Relaxed point defects in BN (P63/mmc)

Each is one defect in a periodic cell, named by the atoms that it adds and removes. Nearby atoms may have rearranged, and its site needn't be the most stable one. Unless it was free, the lattice is the bulk crystal's, which may come from another functional.

Cu in place of one B atom (B39CuN40, charge -2), loosely relaxed in r2SCAN+rVV10:
80
Lattice="-6.2482 -2.1644 -7.006 6.2482 -2.1644 -7.006 -1.2496 -6.4933 7.006" pbc="T T T"
N 0.04 -5.235 -11.704
Cu 0.027 -3.596 -10.675
N -0.048 -7.955 -8.784
B -1.3 -7.231 -8.773
B -2.551 -5.07 -8.758
B -3.796 -2.906 -8.788
B -1.301 -2.904 -8.762
B 1.204 -2.905 -8.762
B 3.697 -2.907 -8.766
N -1.307 -5.795 -8.727
N 1.21 -5.795 -8.695
B -0.048 -5.076 -8.738
B 2.454 -5.069 -8.716
N -2.556 -3.629 -8.746
N 2.462 -3.631 -8.703
N -0.049 -3.629 -8.618
N -3.7 -7.184 -5.456
B 3.8 -5.752 -5.49
N 1.31 -7.177 -5.37
B -3.696 -5.752 -5.426
B 1.308 -5.747 -5.382
N -4.938 -5.037 -5.45
N 2.554 -5.021 -5.418
B 0.05 -3.589 -5.358
N 1.299 -2.866 -5.387
N -2.446 -5.029 -5.312
N 0.053 -5.029 -5.31
B 2.57 -3.573 -5.322
N -1.2 -2.865 -5.335
B -1.199 -5.769 -5.242
B -2.467 -3.579 -5.248
B -2.485 -7.927 -5.074
N -1.198 -7.192 -5.061
B -4.98 -3.617 -5.059
B 5.073 -3.619 -5.089
N -3.7 -2.87 -5.056
N 3.796 -2.865 -5.126
B 0.089 -7.925 -5.016
N -2.625 -9.264 -4.722
N 0.223 -9.261 -4.645
N -5.046 -7.954 -1.791
N 2.451 -7.955 -1.792
B -6.296 -7.232 -1.794
B -3.793 -7.234 -1.76
B 1.196 -7.236 -1.771
B 3.696 -7.234 -1.802
N -3.795 -5.789 -1.761
N -1.296 -5.787 -1.759
N 1.2 -5.79 -1.804
N 3.699 -5.791 -1.806
B -2.547 -5.069 -1.754
B -0.049 -5.068 -1.789
B 2.448 -5.07 -1.798
N -0.048 -3.625 -1.807
N 2.446 -3.628 -1.791
B -1.298 -2.902 -1.776
B 1.2 -2.903 -1.801
N -1.295 -1.461 -1.79
N 1.199 -1.461 -1.809
B -0.049 -0.738 -1.803
N -2.547 -7.947 -1.72
N -0.047 -7.946 -1.716
B -1.297 -7.232 -1.734
B -5.046 -5.065 -1.743
N -2.542 -3.628 -1.743
B -1.197 -5.749 1.442
N 0.051 -5.028 1.413
B 0.046 -7.915 1.535
N -1.204 -7.193 1.477
B 1.307 -5.752 1.5
N -2.451 -5.032 1.46
B 0.054 -3.579 1.499
N -1.209 -2.879 1.539
B -2.451 -7.916 1.578
N -3.683 -7.195 1.623
N 1.278 -7.196 1.552
B -3.702 -5.754 1.572
B 2.534 -7.878 1.914
B -4.936 -7.882 1.988
N -1.299 -5.788 5.189

Cu in place of one B atom (B39CuN40, atomic moments summing to 1.7 μB), loosely relaxed in r2SCAN+rVV10:
80
Lattice="-6.2482 -2.1644 -7.006 6.2482 -2.1644 -7.006 -1.2496 -6.4933 7.006" pbc="T T T"
N 0.026 -4.489 -11.897
B -1.277 -7.938 -8.759
N 1.222 -6.493 -8.778
B 3.724 -3.609 -8.767
N -1.275 -6.493 -8.747
B -2.528 -5.775 -8.749
B -0.027 -5.778 -8.731
N -2.528 -4.331 -8.699
N -0.026 -4.327 -8.659
N 2.475 -4.332 -8.731
B -3.779 -3.609 -8.745
B -1.287 -3.613 -8.628
B 1.232 -3.616 -8.65
B 2.533 -7.211 -5.36
N -3.728 -6.482 -5.366
B 3.771 -5.055 -5.376
B -3.718 -5.048 -5.372
N -4.966 -4.34 -5.378
N 5.016 -4.346 -5.352
N 1.294 -6.471 -5.337
B -1.221 -5.049 -5.281
B 1.283 -5.035 -5.338
N -2.47 -4.326 -5.322
N 0.028 -4.324 -5.311
N 2.53 -4.319 -5.346
B -2.475 -2.883 -5.285
B 0.026 -2.884 -5.316
B 2.53 -2.878 -5.286
N -1.223 -2.163 -5.311
N 1.274 -2.162 -5.32
B 0.049 -7.187 -5.159
N -1.222 -6.487 -5.182
B -4.965 -2.91 -5.17
B 5.016 -2.913 -5.15
N -3.72 -2.164 -5.195
N 3.772 -2.163 -5.173
B -2.489 -7.195 -5.148
N -2.61 -8.574 -4.851
N 0.164 -8.575 -4.92
Cu -1.207 -9.382 -3.984
N 2.471 -8.66 -1.754
B -6.276 -7.938 -1.75
B 3.723 -7.937 -1.759
N -6.274 -6.494 -1.757
N -3.775 -6.496 -1.766
N 1.221 -6.497 -1.785
N 3.722 -6.495 -1.761
B -5.027 -5.774 -1.77
B -2.529 -5.772 -1.773
B -0.027 -5.771 -1.788
B 2.472 -5.773 -1.786
N -2.526 -4.331 -1.809
N -0.027 -4.331 -1.828
N 2.473 -4.331 -1.797
B -3.775 -3.611 -1.771
B -1.277 -3.609 -1.817
B 1.222 -3.609 -1.812
N -1.276 -2.166 -1.804
N 1.224 -2.166 -1.799
B -0.027 -1.445 -1.791
N -5.024 -8.66 -1.734
N -0.031 -8.661 -1.68
B -3.78 -7.936 -1.713
B 1.226 -7.935 -1.745
N -1.277 -6.492 -1.737
N -2.524 -8.66 -1.635
B -1.28 -7.926 -1.646
N -1.222 -6.492 1.623
B -1.218 -5.05 1.6
B 1.277 -5.049 1.632
N -2.467 -4.331 1.596
N 0.029 -4.329 1.585
B 0.027 -2.888 1.621
B -2.463 -7.215 1.659
B 0.022 -7.214 1.657
N -3.7 -6.489 1.666
N 1.26 -6.492 1.67
B -4.943 -7.207 1.841
B 2.502 -7.206 1.874
N -1.276 -6.495 5.244

Cu in place of one B atom (B39CuN40, charge +2), loosely relaxed in r2SCAN+rVV10:
80
Lattice="-6.2482 -2.1644 -7.006 6.2482 -2.1644 -7.006 -1.2496 -6.4933 7.006" pbc="T T T"
B -0.668 -5.077 -12.205
N 0.612 -4.488 -11.929
N -0.604 -8.632 -8.751
N -1.852 -6.467 -8.772
N 0.645 -6.463 -8.755
B -0.608 -5.756 -8.754
B 1.896 -5.756 -8.741
N -3.104 -4.303 -8.749
N -0.605 -4.297 -8.739
N 1.897 -4.3 -8.715
B -1.872 -3.576 -8.727
B 0.647 -3.599 -8.675
B 3.161 -3.579 -8.724
B -4.402 -7.233 -5.367
B -5.639 -5.072 -5.39
B 4.348 -5.071 -5.385
N -4.389 -4.354 -5.374
N 3.104 -4.351 -5.363
B 0.605 -2.913 -5.364
N -0.64 -2.19 -5.374
N 1.852 -2.188 -5.383
N -3.148 -6.512 -5.324
N 1.86 -6.516 -5.274
B -3.138 -5.069 -5.346
B -0.644 -5.082 -5.265
B 1.855 -5.068 -5.317
N -1.889 -4.357 -5.326
N 0.603 -4.357 -5.32
B -1.88 -2.912 -5.317
B 3.099 -2.91 -5.329
B -4.366 -2.922 -5.204
N -3.128 -2.191 -5.204
N 4.344 -2.184 -5.217
B -3.185 -9.404 -5.144
B -1.912 -7.219 -5.092
B 0.609 -7.223 -5.081
N -0.648 -6.526 -5.129
N 0.77 -8.615 -4.75
N -2.073 -8.601 -4.725
Cu -0.639 -9.484 -3.9
N -0.607 -8.639 -1.888
B -1.879 -7.896 -1.777
B 0.667 -7.899 -1.788
N -1.856 -6.469 -1.782
N 0.647 -6.471 -1.791
N 3.148 -6.469 -1.758
B -3.109 -5.746 -1.756
B -0.604 -5.745 -1.793
B 1.902 -5.747 -1.776
B 4.394 -5.748 -1.759
N -3.105 -4.303 -1.757
N -0.604 -4.307 -1.789
N 1.899 -4.306 -1.782
B -1.852 -3.584 -1.764
B 0.648 -3.584 -1.782
B 3.143 -3.583 -1.766
N 0.646 -2.143 -1.761
N -5.604 -8.633 -1.719
N -3.109 -8.629 -1.71
N 1.898 -8.633 -1.726
B -4.364 -7.907 -1.72
B 3.153 -7.909 -1.735
N -4.356 -6.465 -1.738
B -5.606 -5.747 -1.747
N -1.852 -2.142 -1.742
B -0.601 -1.418 -1.744
B 1.891 -1.417 -1.741
B -1.885 -7.242 1.627
B 0.597 -7.239 1.609
N -0.645 -6.513 1.567
B -0.646 -5.073 1.573
N -1.893 -4.346 1.594
N 0.605 -4.348 1.575
N -0.642 -2.186 1.639
N -3.124 -6.51 1.702
N 1.839 -6.511 1.65
B -3.132 -5.071 1.684
B -4.35 -7.247 1.884
N -1.852 -6.47 5.281
B -0.605 -5.748 5.276

Cu in place of one B atom (B39CuN40, charge +1, atomic moments summing to 0.8 μB), loosely relaxed in r2SCAN+rVV10:
80
Lattice="-6.2482 -2.1644 -7.006 6.2482 -2.1644 -7.006 -1.2496 -6.4933 7.006" pbc="T T T"
B -0.673 -5.103 -12.207
N 0.603 -4.498 -11.935
N -0.596 -8.601 -8.726
N -1.847 -6.436 -8.744
N 0.652 -6.435 -8.717
B -0.601 -5.726 -8.716
B 1.903 -5.725 -8.709
N -3.096 -4.272 -8.738
N -0.597 -4.271 -8.701
N 1.907 -4.273 -8.681
B 0.655 -3.573 -8.66
B -1.86 -3.549 -8.711
B 3.165 -3.549 -8.71
B -4.411 -7.26 -5.377
B -5.647 -5.097 -5.38
B 4.342 -5.097 -5.376
N -4.395 -4.381 -5.361
N 3.095 -4.38 -5.364
B 0.599 -2.947 -5.358
N -0.645 -2.222 -5.363
N 1.843 -2.221 -5.386
N -3.161 -6.541 -5.332
N 1.859 -6.546 -5.275
B -3.145 -5.103 -5.349
B -0.649 -5.116 -5.276
B 1.848 -5.103 -5.325
N -1.895 -4.39 -5.326
N 0.597 -4.391 -5.325
B -1.887 -2.948 -5.312
B 3.092 -2.939 -5.338
B -3.198 -9.431 -5.17
B -4.376 -2.947 -5.193
N -3.133 -2.225 -5.213
N 4.337 -2.215 -5.236
B -1.922 -7.252 -5.12
B 0.61 -7.257 -5.1
N -0.653 -6.56 -5.146
N 0.759 -8.657 -4.819
N -2.077 -8.64 -4.801
Cu -0.646 -9.492 -3.907
N -0.596 -8.615 -1.894
B -1.869 -7.873 -1.79
B 0.674 -7.87 -1.8
N -1.849 -6.442 -1.804
N 0.653 -6.439 -1.814
N 3.154 -6.437 -1.751
B -3.102 -5.716 -1.758
B -0.6 -5.715 -1.814
B 1.907 -5.715 -1.782
N -0.597 -4.276 -1.802
N 1.903 -4.274 -1.783
B -1.847 -3.555 -1.761
B 0.653 -3.552 -1.787
B 3.15 -3.553 -1.752
N 0.652 -2.11 -1.761
N -5.596 -8.602 -1.714
N -3.098 -8.601 -1.709
N 1.904 -8.601 -1.722
B -4.353 -7.879 -1.715
B 3.157 -7.878 -1.727
N -4.347 -6.438 -1.732
B -5.598 -5.719 -1.722
B 4.403 -5.716 -1.738
N -3.098 -4.274 -1.742
N -1.845 -2.111 -1.734
B -0.595 -1.386 -1.739
B 1.898 -1.387 -1.736
B -1.89 -7.272 1.628
B 0.587 -7.27 1.602
N -0.653 -6.544 1.572
N 1.824 -6.54 1.635
B -0.651 -5.1 1.579
N -1.896 -4.374 1.599
N 0.594 -4.372 1.576
N -3.127 -6.542 1.681
B -3.139 -5.099 1.675
N -0.651 -2.214 1.651
B -4.354 -7.277 1.858
N -1.845 -6.437 5.288
B -0.597 -5.715 5.289

Cu in place of one B atom (B39CuN40, charge -1, atomic moments summing to 0.9 μB), loosely relaxed in r2SCAN+rVV10:
80
Lattice="-6.2482 -2.1644 -7.006 6.2482 -2.1644 -7.006 -1.2496 -6.4933 7.006" pbc="T T T"
B -0.616 -4.704 -12.063
N 0.643 -4.168 -11.742
N -1.854 -6.868 -8.767
N -3.103 -4.705 -8.755
N 0.646 -6.869 -8.737
B -0.606 -6.149 -8.729
N -0.605 -4.706 -8.683
N 1.899 -4.709 -8.672
B -1.856 -3.983 -8.705
B 0.647 -3.998 -8.683
B 3.145 -3.986 -8.705
B -4.398 -6.837 -5.491
N -3.155 -6.109 -5.497
B -5.642 -4.676 -5.489
B -3.144 -4.681 -5.495
N -4.385 -3.97 -5.509
B 3.099 -6.841 -5.386
B 4.355 -4.675 -5.401
N -1.893 -3.954 -5.39
N 5.598 -3.968 -5.39
N -0.638 -1.793 -5.366
N 1.863 -6.096 -5.328
B -0.649 -4.684 -5.297
B 1.863 -4.659 -5.329
N 0.605 -3.951 -5.317
N 3.114 -3.94 -5.327
B -1.898 -2.511 -5.332
B 0.614 -2.51 -5.346
N 1.864 -1.787 -5.335
B -4.398 -2.561 -5.152
B 3.134 -2.49 -5.247
N -3.139 -1.805 -5.206
B -1.95 -6.822 -5.096
B 0.611 -6.833 -5.147
N -0.656 -6.111 -5.147
N 4.37 -1.773 -5.058
B -3.165 -8.95 -5.031
N 0.719 -8.227 -4.966
N -2.096 -8.13 -4.647
Cu -0.586 -8.986 -3.914
N -5.604 -9.034 -1.767
N -6.853 -6.867 -1.775
N 3.145 -6.869 -1.76
B 4.393 -6.146 -1.765
N -0.604 -4.705 -1.752
N 1.894 -4.705 -1.779
B 0.645 -3.982 -1.776
B 3.143 -3.983 -1.762
N 0.645 -2.539 -1.792
B -0.604 -1.819 -1.769
B 1.895 -1.819 -1.768
N -3.109 -9.034 -1.674
N -0.606 -9.034 -1.699
N 1.902 -9.035 -1.691
B -4.357 -8.312 -1.724
B -1.87 -8.303 -1.683
B 0.66 -8.308 -1.686
B 3.149 -8.311 -1.739
N -4.354 -6.869 -1.732
N -1.854 -6.864 -1.665
N 0.646 -6.869 -1.706
B -5.603 -6.148 -1.744
B -3.105 -6.148 -1.71
B -0.606 -6.146 -1.709
B 1.895 -6.147 -1.748
N -3.101 -4.705 -1.727
B -4.353 -3.986 -1.709
B -1.854 -3.983 -1.743
N -1.853 -2.54 -1.745
N -0.646 -6.119 1.533
B -0.65 -4.675 1.505
N -1.9 -3.955 1.54
N 0.594 -3.956 1.451
B -1.888 -6.843 1.598
B 0.606 -6.837 1.591
N -3.125 -6.12 1.632
N 1.834 -6.113 1.599
B -4.379 -6.841 1.824
N -1.851 -6.869 5.236
B -0.603 -6.145 5.236

Cu in place of one B atom (B39CuN40, charge -4), loosely relaxed in r2SCAN+rVV10:
80
Lattice="-6.2482 -2.1644 -7.006 6.2482 -2.1644 -7.006 -1.2496 -6.4933 7.006" pbc="T T T"
N -0.167 -5.093 -11.731
B 1.29 -3.022 -9.134
N 2.679 -3.708 -8.956
B -0.904 -3.021 -8.98
N -2.271 -3.711 -8.871
B -3.506 -2.988 -8.862
B 3.907 -2.991 -8.903
B -1.047 -7.307 -8.683
B -2.282 -5.133 -8.718
N -1.052 -5.881 -8.559
N 1.456 -5.872 -8.618
B 0.204 -5.12 -8.442
N 0.22 -3.733 -8.262
N -0.154 -9.263 -5.722
N -3.976 -7.113 -5.463
B -0.201 -7.901 -5.419
N -1.462 -7.12 -5.355
B -3.964 -5.682 -5.439
N -5.21 -4.977 -5.42
B 2.285 -7.855 -5.284
N 1.052 -7.116 -5.252
B -1.457 -5.699 -5.306
N -2.709 -4.96 -5.342
N 4.786 -4.975 -5.252
B -2.726 -3.509 -5.325
B -0.199 -3.521 -5.261
N -3.963 -2.802 -5.326
N -1.453 -2.8 -5.291
B -2.729 -7.861 -5.247
B 1.046 -5.684 -5.197
B 3.546 -5.682 -5.241
N -0.206 -4.963 -5.203
N 2.298 -4.958 -5.154
B -5.238 -3.526 -5.153
N 1.05 -2.797 -5.163
B 2.321 -3.503 -5.113
B 4.852 -3.514 -4.978
N 3.554 -2.791 -4.989
N -2.798 -9.194 -4.879
Cu -1.155 -9.694 -3.885
N 2.693 -8.028 -1.88
N -1.054 -1.533 -1.852
N -4.787 -8.03 -1.844
B -6.039 -7.313 -1.795
B -3.517 -7.325 -1.752
B 1.417 -7.326 -1.77
B 3.94 -7.316 -1.829
N 3.945 -5.868 -1.761
N -2.298 -3.693 -1.75
N 0.201 -3.693 -1.764
B -3.562 -2.957 -1.77
B -1.053 -2.972 -1.793
B 1.455 -2.973 -1.778
N 1.461 -1.535 -1.835
B 0.202 -0.813 -1.85
N -2.284 -8.021 -1.699
N 0.189 -8.021 -1.746
B -1.044 -7.307 -1.671
N -6.043 -5.869 -1.736
N -3.543 -5.865 -1.73
N 1.445 -5.861 -1.73
N -1.049 -5.846 -1.661
B -4.795 -5.136 -1.693
B -2.3 -5.136 -1.707
B 0.198 -5.138 -1.719
B 2.695 -5.144 -1.728
N 2.701 -3.699 -1.725
B -5.246 -7.82 1.57
B 1.042 -5.688 1.62
N -0.218 -4.969 1.614
B -0.212 -3.519 1.65
B -2.709 -7.85 1.711
B -0.203 -7.851 1.742
N -3.941 -7.129 1.703
N -1.456 -7.129 1.709
N 1.024 -7.125 1.722
B -1.46 -5.687 1.676
N -2.707 -4.964 1.71
B 2.318 -7.807 1.963
N -1.049 -5.866 5.122

Cr in place of one B atom (B39CrN40, charge +1, atomic moments summing to 1.8 μB), loosely relaxed in r2SCAN+rVV10:
80
Lattice="-6.2482 -2.1644 -7.006 6.2482 -2.1644 -7.006 -1.2496 -6.4933 7.006" pbc="T T T"
N 0.011 -4.427 -11.875
N 1.237 -6.511 -8.773
B -0.013 -5.803 -8.758
N -0.012 -4.34 -8.757
B 3.744 -3.626 -8.763
B -1.262 -7.957 -8.736
N -1.259 -6.51 -8.742
B -2.515 -5.797 -8.742
N -2.514 -4.35 -8.716
N 2.492 -4.351 -8.736
B -3.768 -3.626 -8.749
B -1.279 -3.639 -8.696
B 1.255 -3.643 -8.71
N 0.01 -4.309 -5.352
B 0.014 -2.868 -5.361
N -1.238 -2.149 -5.36
N 1.262 -2.146 -5.367
B 2.519 -7.193 -5.338
N -3.747 -6.465 -5.316
N 1.275 -6.458 -5.327
B -3.735 -5.029 -5.325
B -1.236 -5.028 -5.297
B 1.266 -5.019 -5.346
B 3.759 -5.038 -5.335
N -4.985 -4.322 -5.299
N -2.486 -4.31 -5.319
N 2.515 -4.307 -5.339
N 5.005 -4.323 -5.289
B -2.483 -2.87 -5.295
B 2.509 -2.869 -5.298
B 0.035 -7.159 -5.164
N -1.237 -6.472 -5.184
N -3.734 -2.146 -5.171
N 3.755 -2.146 -5.162
B -2.506 -7.166 -5.149
B -4.969 -2.898 -5.125
B 4.991 -2.897 -5.117
N -2.589 -8.58 -4.9
N 0.121 -8.575 -4.927
Cr -1.218 -9.335 -3.995
N -5.007 -8.676 -1.751
N -2.501 -8.684 -1.79
N -0.025 -8.686 -1.83
N 2.484 -8.676 -1.769
B -3.773 -7.95 -1.779
B 1.248 -7.949 -1.808
N -3.759 -6.514 -1.784
N -1.261 -6.508 -1.755
N 1.236 -6.516 -1.804
B -5.013 -5.792 -1.762
B -2.516 -5.785 -1.776
B -0.008 -5.784 -1.788
B 2.489 -5.791 -1.771
N -2.51 -4.348 -1.785
N -0.011 -4.347 -1.8
N 2.488 -4.349 -1.77
B -3.759 -3.633 -1.761
B -1.26 -3.625 -1.788
B 1.238 -3.625 -1.785
N -1.26 -2.183 -1.776
N 1.238 -2.183 -1.773
B -0.012 -1.46 -1.761
B -6.262 -7.954 -1.732
B 3.739 -7.953 -1.739
B -1.265 -7.932 -1.719
N -6.259 -6.511 -1.731
N 3.737 -6.512 -1.733
B -2.476 -7.199 1.646
B 0.004 -7.197 1.648
N -1.238 -6.473 1.626
B -1.236 -5.031 1.641
N -2.486 -4.313 1.641
N 0.011 -4.312 1.649
N -3.717 -6.472 1.679
N 1.245 -6.474 1.692
B 1.256 -5.031 1.679
B 0.01 -2.874 1.694
B -4.942 -7.195 1.85
B 2.475 -7.195 1.87
N -1.261 -6.511 5.28

Cr in place of one B atom (B39CrN40, atomic moments summing to 2.6 μB), loosely relaxed in r2SCAN+rVV10:
80
Lattice="-6.2482 -2.1644 -7.006 6.2482 -2.1644 -7.006 -1.2496 -6.4933 7.006" pbc="T T T"
N 0.014 -4.428 -11.922
B -1.265 -7.967 -8.761
N 1.234 -6.522 -8.771
B 3.74 -3.638 -8.753
N -1.263 -6.52 -8.746
B -2.518 -5.807 -8.743
B -0.015 -5.81 -8.736
N -2.518 -4.361 -8.693
N -0.014 -4.351 -8.68
N 2.489 -4.362 -8.704
B -3.771 -3.638 -8.748
B -1.281 -3.648 -8.633
B 1.25 -3.649 -8.637
B 2.519 -7.183 -5.362
N -3.743 -6.452 -5.37
B -3.731 -5.019 -5.361
B 3.762 -5.026 -5.371
N -4.978 -4.312 -5.364
N 5.006 -4.317 -5.355
N 1.281 -6.444 -5.343
B -1.232 -5.023 -5.267
B 1.273 -5.009 -5.335
N -2.481 -4.298 -5.307
N 0.017 -4.296 -5.308
N 2.519 -4.292 -5.337
B -2.486 -2.855 -5.27
B 0.017 -2.856 -5.321
B 2.521 -2.851 -5.283
N -1.232 -2.136 -5.321
N 1.264 -2.135 -5.334
B -2.504 -7.172 -5.166
B 0.042 -7.167 -5.153
N -1.232 -6.459 -5.165
B -4.983 -2.881 -5.158
B 5.013 -2.883 -5.156
N -3.729 -2.136 -5.163
N 3.761 -2.135 -5.168
N -2.596 -8.564 -4.931
N 0.131 -8.561 -4.918
Cr -1.237 -9.343 -3.915
N 2.482 -8.688 -1.754
B -6.264 -7.965 -1.758
B 1.242 -7.962 -1.754
B 3.735 -7.965 -1.759
N -6.262 -6.523 -1.765
N -3.763 -6.525 -1.776
N 1.233 -6.525 -1.787
N 3.735 -6.523 -1.767
B -5.016 -5.803 -1.773
B -2.519 -5.798 -1.766
B -0.012 -5.797 -1.776
B 2.486 -5.803 -1.784
N -2.514 -4.359 -1.791
N -0.014 -4.358 -1.814
N 2.485 -4.361 -1.79
B -3.763 -3.642 -1.753
B -1.265 -3.637 -1.801
B 1.235 -3.637 -1.803
N -1.263 -2.195 -1.793
N 1.234 -2.195 -1.794
B -0.015 -1.47 -1.786
N -5.01 -8.688 -1.75
N -2.506 -8.692 -1.697
N -0.023 -8.693 -1.706
B -3.772 -7.962 -1.746
N -1.264 -6.518 -1.719
B -1.266 -7.946 -1.642
B 0.009 -7.185 1.643
N -1.235 -6.463 1.615
N 1.244 -6.461 1.65
B -1.233 -5.021 1.602
B 1.263 -5.019 1.625
N -2.482 -4.301 1.604
N 0.013 -4.301 1.588
B 0.016 -2.859 1.627
B -2.476 -7.186 1.651
N -3.713 -6.461 1.661
B 2.49 -7.172 1.844
B -4.957 -7.173 1.854
N -1.264 -6.521 5.241

Cr in place of one B atom (B39CrN40, charge +2, atomic moments summing to 1.1 μB), loosely relaxed in r2SCAN+rVV10:
80
Lattice="-6.2482 -2.1644 -7.006 6.2482 -2.1644 -7.006 -1.2496 -6.4933 7.006" pbc="T T T"
N 0.03 -4.358 -11.856
N -0.032 -4.375 -8.751
B 3.724 -3.657 -8.766
B -1.282 -7.989 -8.698
N -1.28 -6.544 -8.706
N 1.217 -6.544 -8.745
B -2.534 -5.828 -8.718
B -0.032 -5.838 -8.731
N -2.534 -4.381 -8.708
N 2.471 -4.381 -8.741
B -3.788 -3.657 -8.735
B -1.297 -3.672 -8.711
B 1.232 -3.678 -8.738
B 1.287 -4.989 -5.351
N 0.032 -4.28 -5.363
B 0.034 -2.838 -5.382
N -1.217 -2.116 -5.376
N 1.283 -2.112 -5.392
B 2.539 -7.16 -5.338
N -3.721 -6.433 -5.28
N 1.291 -6.428 -5.323
B -3.716 -4.998 -5.3
B -1.213 -4.993 -5.298
B 3.778 -5.007 -5.328
N -4.962 -4.28 -5.264
N -2.467 -4.279 -5.315
N 2.537 -4.273 -5.348
N 5.027 -4.282 -5.269
B -2.459 -2.838 -5.305
B 2.529 -2.835 -5.325
B 0.056 -7.126 -5.167
N -1.217 -6.444 -5.172
N -3.717 -2.115 -5.183
N 3.78 -2.114 -5.2
B -2.486 -7.132 -5.128
B -4.945 -2.862 -5.113
B 5.006 -2.86 -5.128
N 0.128 -8.556 -4.955
N -2.548 -8.563 -4.899
Cr -1.179 -9.276 -3.994
N -0.047 -8.719 -1.897
N -2.522 -8.715 -1.809
N 2.463 -8.707 -1.781
B -3.795 -7.98 -1.774
B 1.231 -7.978 -1.839
N -3.78 -6.546 -1.766
N -1.281 -6.54 -1.756
N 1.217 -6.546 -1.81
B -2.537 -5.816 -1.763
B -0.027 -5.815 -1.785
B 2.47 -5.819 -1.754
N -2.531 -4.379 -1.769
N -0.031 -4.379 -1.781
B -1.281 -3.657 -1.771
B 1.219 -3.656 -1.764
N -1.281 -2.214 -1.76
N -5.028 -8.707 -1.734
B -6.283 -7.984 -1.702
B -1.287 -7.962 -1.744
B 3.717 -7.984 -1.721
N -6.278 -6.543 -1.693
N 3.716 -6.544 -1.703
B -5.034 -5.824 -1.733
N 2.468 -4.379 -1.746
B -3.78 -3.665 -1.746
N 1.218 -2.214 -1.749
B -0.032 -1.492 -1.738
B -2.454 -7.166 1.64
B 0.025 -7.165 1.641
N -1.216 -6.442 1.629
N -3.703 -6.443 1.671
N 1.277 -6.442 1.692
B -1.218 -5.002 1.651
B 1.281 -4.995 1.7
N -2.465 -4.281 1.652
N 0.034 -4.275 1.673
B 0.034 -2.837 1.724
B -4.923 -7.168 1.824
B 2.499 -7.17 1.841
N -1.282 -6.543 5.314

Cr in place of one B atom (B39CrN40, charge +3), loosely relaxed in r2SCAN+rVV10:
80
Lattice="-6.2482 -2.1644 -7.006 6.2482 -2.1644 -7.006 -1.2496 -6.4933 7.006" pbc="T T T"
N 0.021 -5.156 -11.945
Cr 0.026 -3.605 -11.234
N -0.02 -3.598 -9.191
B -0.025 -5.087 -8.891
B -1.315 -2.853 -8.9
B 1.265 -2.852 -8.874
N -1.274 -5.763 -8.822
N 1.226 -5.76 -8.816
B -2.534 -5.047 -8.8
B 2.486 -5.047 -8.782
N -2.523 -3.599 -8.83
N 2.473 -3.599 -8.795
B -3.783 -2.872 -8.758
N -0.023 -7.927 -8.737
B -1.276 -7.217 -8.75
B 3.733 -2.873 -8.731
B 1.278 -5.762 -5.352
N 0.026 -5.056 -5.377
N 2.527 -5.055 -5.353
B 0.027 -3.614 -5.365
N -1.224 -2.896 -5.362
N 1.275 -2.893 -5.365
N -3.729 -7.216 -5.28
N 1.285 -7.209 -5.314
B -3.716 -5.777 -5.305
B -1.22 -5.763 -5.339
B 3.762 -5.792 -5.326
N -4.97 -5.068 -5.271
N -2.474 -5.058 -5.345
B -2.458 -3.62 -5.324
B 2.511 -3.621 -5.334
B -2.488 -7.882 -5.186
B 0.048 -7.877 -5.19
N -1.222 -7.218 -5.237
B -4.928 -3.66 -5.17
B 4.975 -3.667 -5.175
N -3.722 -2.894 -5.217
N 3.773 -2.894 -5.231
N -2.558 -9.341 -4.956
N 0.116 -9.332 -4.944
N -2.522 -7.927 -1.819
N -0.026 -7.926 -1.793
B -3.783 -7.201 -1.752
B -1.276 -7.192 -1.783
N -5.024 -7.926 -1.735
N 2.475 -7.928 -1.706
B -6.278 -7.207 -1.72
B 1.234 -7.2 -1.727
B 3.728 -7.206 -1.703
N -3.774 -5.763 -1.725
N -1.274 -5.761 -1.738
N 1.226 -5.763 -1.705
N 3.725 -5.763 -1.705
B -5.024 -5.05 -1.746
B -2.526 -5.041 -1.734
B -0.023 -5.038 -1.72
B 2.475 -5.041 -1.717
N -2.523 -3.598 -1.736
N -0.024 -3.597 -1.707
N 2.476 -3.597 -1.74
B -1.272 -2.875 -1.718
B 1.223 -2.875 -1.723
N -1.275 -1.433 -1.699
N 1.228 -1.433 -1.712
B -0.025 -0.713 -1.704
B -2.458 -7.95 1.666
B 0.009 -7.949 1.672
N -3.709 -7.221 1.704
N -1.225 -7.224 1.653
N 1.259 -7.219 1.722
B -3.712 -5.775 1.686
B -1.228 -5.788 1.67
B 1.262 -5.776 1.713
N -2.476 -5.063 1.666
N 0.022 -5.06 1.686
B 0.024 -3.63 1.718
N -1.23 -2.911 1.726
B -4.905 -7.959 1.827
B 2.455 -7.962 1.824
N -1.274 -5.765 5.309
